Relaxed structures: Zn0.375Cd0.625S/Ge on Ge(110)

Each layer is strained to the substrate's lattice, and an alloy is one quasirandom cell.

A superlattice of the two layers (Cd20Ge64S32Zn12), relaxed in r2SCAN:
128
Lattice="7.9903 0 0 0 11.3 0 0 0 32.0793" pbc="T T T"
S 5.996 4.248 0.855
Zn 3.96 5.551 0.903
S 1.891 9.774 0.929
Zn 0.021 11.25 0.913
Cd 3.996 11.267 0.935
S 1.998 4.129 1.038
Zn 0.039 5.557 0.957
S 6.118 9.782 0.98
S 0.122 1.221 2.887
Cd 6.039 2.662 2.854
S 4.003 6.687 2.936
Cd 1.96 8.143 2.887
S 3.883 1.371 3.047
Zn 1.96 2.665 2.969
Cd 6.051 8.15 2.958
S 0.015 6.561 3.084
S 1.996 9.586 4.945
S 1.859 3.854 5.028
S 6.1 4.039 4.959
S 6 9.664 4.983
Cd 3.96 11.145 5.046
Cd 0.041 11.169 5.024
Zn 0.032 5.308 5.066
Cd 3.927 5.317 5.057
Cd 6.033 2.632 7.031
S 0.015 6.57 7.04
Cd 1.956 8.174 7.014
Cd 6.048 8.179 7.032
S 3.877 1.336 7.066
Zn 1.962 2.653 7.072
S 0.122 1.213 7.158
S 3.993 6.711 7.158
S 1.997 4 9.021
S 5.986 4.18 9.004
Zn 0.035 5.327 9.034
Zn 3.955 5.343 9.035
S 1.877 9.715 9
S 6.123 9.783 9.002
Zn 0.04 11.131 9.033
Cd 3.97 11.12 9.085
S 0.126 1.213 10.91
S 3.994 6.682 10.931
Cd 6.05 8.15 10.948
Cd 6.037 2.633 10.972
Zn 1.962 2.661 10.972
S 0.016 6.547 11.045
Cd 1.955 8.145 10.957
S 3.877 1.346 11.093
S 1.868 3.851 13.016
S 6.097 4.033 13.047
Zn 0.031 5.298 13.045
S 1.996 9.577 13.004
S 5.996 9.666 12.959
Cd 0.04 11.138 13.042
Cd 3.932 5.319 13.069
Cd 3.956 11.122 13.106
S 0.005 6.706 14.994
Zn 1.967 2.773 15.14
S 3.999 6.823 15.144
S 0.107 1.283 15.171
S 3.872 1.319 15.177
Cd 6.002 2.777 15.231
Cd 1.951 8.373 15.224
Cd 6.047 8.389 15.155
Ge 1.997 4.3 17.017
Ge 0.02 5.728 17.15
Ge 1.986 10.039 17.145
Ge 5.993 10.071 17.078
Ge 0.011 0.146 17.22
Ge 3.972 0.142 17.202
Ge 5.983 4.396 17.171
Ge 3.964 5.738 17.204
Ge 3.99 1.672 19.119
Ge 7.988 1.682 19.129
Ge 1.996 3.081 19.131
Ge 0.003 7.323 19.052
Ge 3.981 7.322 19.092
Ge 5.987 8.734 19.118
Ge 5.988 3.078 19.194
Ge 1.992 8.734 19.181
Ge 3.995 0.23 21.102
Ge 7.982 0.231 21.109
Ge 1.995 4.491 21.123
Ge 3.994 5.9 21.098
Ge 7.984 5.898 21.07
Ge 5.989 10.111 21.138
Ge 5.989 4.488 21.166
Ge 1.992 10.129 21.169
Ge 3.995 1.662 23.088
Ge 7.986 1.658 23.101
Ge 1.994 3.073 23.121
Ge 5.992 3.073 23.146
Ge 3.991 7.306 23.106
Ge 7.989 7.301 23.089
Ge 5.992 8.712 23.139
Ge 1.993 8.713 23.15
Ge 0.001 0.246 25.098
Ge 3.993 0.244 25.078
Ge 1.997 4.473 25.134
Ge 5.992 4.483 25.134
Ge 0.002 5.891 25.095
Ge 3.992 5.89 25.102
Ge 1.997 10.135 25.132
Ge 5.992 10.135 25.129
Ge 0 1.649 27.096
Ge 3.998 1.639 27.076
Ge 2.003 3.056 27.14
Ge 5.99 3.057 27.117
Ge 0.004 7.316 27.086
Ge 3.994 7.304 27.096
Ge 2.003 8.722 27.127
Ge 5.991 8.719 27.13
Ge 4.001 0.248 29.077
Ge -0.001 0.253 29.097
Ge 1.996 4.503 29.131
Ge 6.002 4.507 29.084
Ge 0.003 5.912 29.082
Ge 3.999 5.914 29.103
Ge 1.997 10.14 29.125
Ge 5.999 10.124 29.144
Ge 1.979 2.957 31.049
Ge 6.021 2.972 30.979
Ge 1.982 8.566 31.01
Ge 4.008 1.613 31.085
Ge 6.017 8.555 31.055
Ge 7.986 1.526 31.175
Ge 0.016 7.131 31.193
Ge 3.987 7.172 31.198
